Relaxed surfaces of Sr2Ru2O7 (Fd-3m)

Miller indices refer to the conventional cell with roughly a = 10.5 Å. A slab's termination, or an adsorbate's site, needn't be the most stable one. Unless it was free, the lattice is the bulk crystal's, which may come from another functional.

A (100) slab (28 O, 8 Ru and 8 Sr atoms, net moment 2.2 μB), relaxed in RPBE with the first 17 atoms held:
44
Lattice="7.4954 0 0 0.0251 7.4954 0 0 0 26.0179" pbc="T T F"
O 5.622 0 11.018
Sr 1.881 1.874 11.682
Ru 5.628 1.874 11.682
Sr 1.893 5.622 11.682
Ru 5.641 5.622 11.682
O 5.635 3.749 12.345
O 4.192 1.436 13.009
O 7.033 1.406 13.009
O 1.881 3.755 13.009
O 4.238 6.091 13.009
O 7.077 6.062 13.009
O 1.875 0.001 13.673
Ru 0.001 0.001 14.336
Ru 3.749 0.001 14.336
Sr 0.014 3.749 14.336
Sr 3.761 3.749 14.336
O 5.623 0.001 15
O 6.871 3.723 7.62
O 3.448 2.244 7.864
O 3.656 5.119 7.88
Ru 3.602 3.682 8.907
Sr 3.855 7.463 9.077
Ru 0.05 3.731 9.184
Sr 7.36 7.49 9.15
O 1.913 3.754 9.778
O 1.85 7.489 10.037
O 7.118 2.208 10.282
O 4.259 2.303 10.337
O 7.124 5.266 10.285
O 4.263 5.212 10.372
O 0.333 1.537 15.697
O 3.42 1.526 15.7
O 0.342 5.965 15.699
O 3.436 5.954 15.691
O 1.887 3.746 16.057
O 5.631 3.746 16.081
Ru 1.873 1.809 16.739
Ru 1.892 5.669 16.732
Sr 5.626 1.758 17.095
Sr 5.634 5.82 17.055
O 1.897 7.492 17.226
O 1.87 2.401 18.342
O 1.901 5.102 18.347
O 5.624 0.129 18.613

A (100) slab (28 O, 8 Ru and 8 Sr atoms, net moment 2.3 μB), relaxed in RPBE with the first 29 atoms held:
44
Lattice="7.4954 0 0 0.0251 7.4954 0 0 0 26.0179" pbc="T T F"
O 6.869 3.725 6.37
O 3.443 2.239 6.609
O 3.654 5.115 6.631
Ru 3.6 3.676 7.655
Sr 3.856 7.461 7.827
Ru 0.048 3.731 7.935
Sr 7.362 7.49 7.901
O 1.912 3.752 8.528
O 1.851 7.489 8.788
O 7.119 2.208 9.033
O 7.124 5.266 9.035
O 4.26 2.303 9.085
O 4.265 5.214 9.123
O 5.622 0 9.768
Sr 1.881 1.874 10.432
Ru 5.628 1.874 10.432
Sr 1.893 5.622 10.432
Ru 5.641 5.622 10.432
O 5.635 3.749 11.095
O 4.192 1.436 11.759
O 7.033 1.406 11.759
O 1.881 3.755 11.759
O 4.238 6.091 11.759
O 7.077 6.062 11.759
O 1.875 0.001 12.423
Ru 0.001 0.001 13.086
Ru 3.749 0.001 13.086
Sr 0.014 3.749 13.086
Sr 3.761 3.749 13.086
O 5.613 0.004 13.863
O 0.334 1.536 14.442
O 3.412 1.528 14.446
O 0.34 5.967 14.446
O 3.431 5.953 14.439
O 1.884 3.747 14.806
O 5.631 3.744 14.831
Ru 1.87 1.809 15.487
Ru 1.889 5.671 15.479
Sr 5.631 5.812 15.828
Sr 5.623 1.755 15.852
O 1.896 7.492 15.976
O 1.86 2.402 17.09
O 1.894 5.105 17.095
O 5.62 0.133 17.383

A (100) slab (28 O, 8 Ru and 8 Sr atoms, net moment 2.1 μB), relaxed in RPBE with the first 30 atoms held:
44
Lattice="7.4954 0 0 0.0251 7.4954 0 0 0 26.0179" pbc="T T F"
O 5.619 0.129 6.155
O 1.865 2.402 6.425
O 1.897 5.102 6.421
O 1.898 7.491 7.543
Sr 5.627 1.758 7.673
Sr 5.635 5.82 7.713
Ru 1.873 1.809 8.029
Ru 1.892 5.669 8.036
O 1.888 3.746 8.711
O 5.631 3.746 8.687
O 0.333 1.537 9.072
O 3.421 1.526 9.067
O 0.342 5.965 9.07
O 3.437 5.954 9.076
O 5.623 0.001 9.768
Ru 0.001 0.001 10.432
Ru 3.749 0.001 10.432
Sr 0.014 3.749 10.432
Sr 3.761 3.749 10.432
O 1.875 0.001 11.095
O 4.192 1.436 11.759
O 7.033 1.406 11.759
O 1.881 3.755 11.759
O 4.238 6.091 11.759
O 7.077 6.062 11.759
O 5.635 3.749 12.423
Sr 1.881 1.874 13.086
Ru 5.628 1.874 13.086
Sr 1.893 5.622 13.086
Ru 5.641 5.622 13.086
O 5.646 -0.001 13.886
O 4.26 2.311 14.421
O 4.264 5.202 14.394
O 7.124 2.211 14.482
O 7.127 5.267 14.486
O 1.864 7.49 14.726
O 1.912 3.751 14.986
Ru 0.047 3.731 15.578
Sr 3.864 7.461 15.706
Sr 7.391 7.494 15.656
Ru 3.602 3.689 15.852
O 3.462 2.253 16.9
O 3.633 5.123 16.888
O 6.866 3.714 17.142

A (100) slab with Cl added as an adsorbate (1 Cl, 28 O, 8 Ru and 8 Sr atoms, net moment 2.8 μB), relaxed in RPBE with the first 29 atoms held:
45
Lattice="7.4954 0 0 0.0251 7.4954 0 0 0 26.0179" pbc="T T F"
O 6.869 3.725 6.37
O 3.443 2.239 6.609
O 3.654 5.115 6.631
Ru 3.6 3.676 7.655
Sr 3.856 7.461 7.827
Ru 0.048 3.731 7.935
Sr 7.362 7.49 7.901
O 1.912 3.752 8.528
O 1.851 7.489 8.788
O 7.119 2.208 9.033
O 7.124 5.266 9.035
O 4.26 2.303 9.085
O 4.265 5.214 9.123
O 5.622 0 9.768
Sr 1.881 1.874 10.432
Ru 5.628 1.874 10.432
Sr 1.893 5.622 10.432
Ru 5.641 5.622 10.432
O 5.635 3.749 11.095
O 4.192 1.436 11.759
O 7.033 1.406 11.759
O 1.881 3.755 11.759
O 4.238 6.091 11.759
O 7.077 6.062 11.759
O 1.875 0.001 12.423
Ru 0.001 0.001 13.086
Ru 3.749 0.001 13.086
Sr 0.014 3.749 13.086
Sr 3.761 3.749 13.086
O 5.685 7.405 13.714
O 3.443 1.391 14.222
O 0.438 6.058 14.393
O 0.417 1.448 14.453
O 3.355 6.208 14.524
O 5.526 3.705 14.855
O 2.062 3.925 15.022
Ru 1.832 5.579 15.68
Sr 5.727 5.845 15.774
Ru 0.491 1.254 16.275
Sr 4.31 2.357 16.274
O 1.903 0.142 16.396
O 6.354 0.694 16.766
O 0.6 5.46 16.932
O 0.901 2.624 17.215
Cl 3.557 4.988 17.572

A (100) slab (28 O, 8 Ru and 8 Sr atoms, net moment 2.7 μB), relaxed in RPBE with the first 29 atoms held:
44
Lattice="7.4954 0 0 0.0251 7.4954 0 0 0 26.0179" pbc="T T F"
O 6.869 3.725 6.37
O 3.443 2.239 6.609
O 3.654 5.115 6.631
Ru 3.6 3.676 7.655
Sr 3.856 7.461 7.827
Ru 0.048 3.731 7.935
Sr 7.362 7.49 7.901
O 1.912 3.752 8.528
O 1.851 7.489 8.788
O 7.119 2.208 9.033
O 7.124 5.266 9.035
O 4.26 2.303 9.085
O 4.265 5.214 9.123
O 5.622 0 9.768
Sr 1.881 1.874 10.432
Ru 5.628 1.874 10.432
Sr 1.893 5.622 10.432
Ru 5.641 5.622 10.432
O 5.635 3.749 11.095
O 4.192 1.436 11.759
O 7.033 1.406 11.759
O 1.881 3.755 11.759
O 4.238 6.091 11.759
O 7.077 6.062 11.759
O 1.875 0.001 12.423
Ru 0.001 0.001 13.086
Ru 3.749 0.001 13.086
Sr 0.014 3.749 13.086
Sr 3.761 3.749 13.086
O 5.72 7.425 13.767
O 3.471 1.297 14.339
O 0.395 1.526 14.527
O 3.446 6.058 14.453
O 0.523 6.114 14.556
O 5.448 3.843 14.801
O 2.09 3.762 15.146
Ru 2.025 5.507 15.563
Sr 5.789 5.922 15.735
Sr 4.543 2.269 16.243
Ru 0.419 1.797 16.353
O 6.575 0.64 16.826
O 7.118 3.281 16.907
O 1.947 1.491 17.134
O 2.383 5.996 17.168
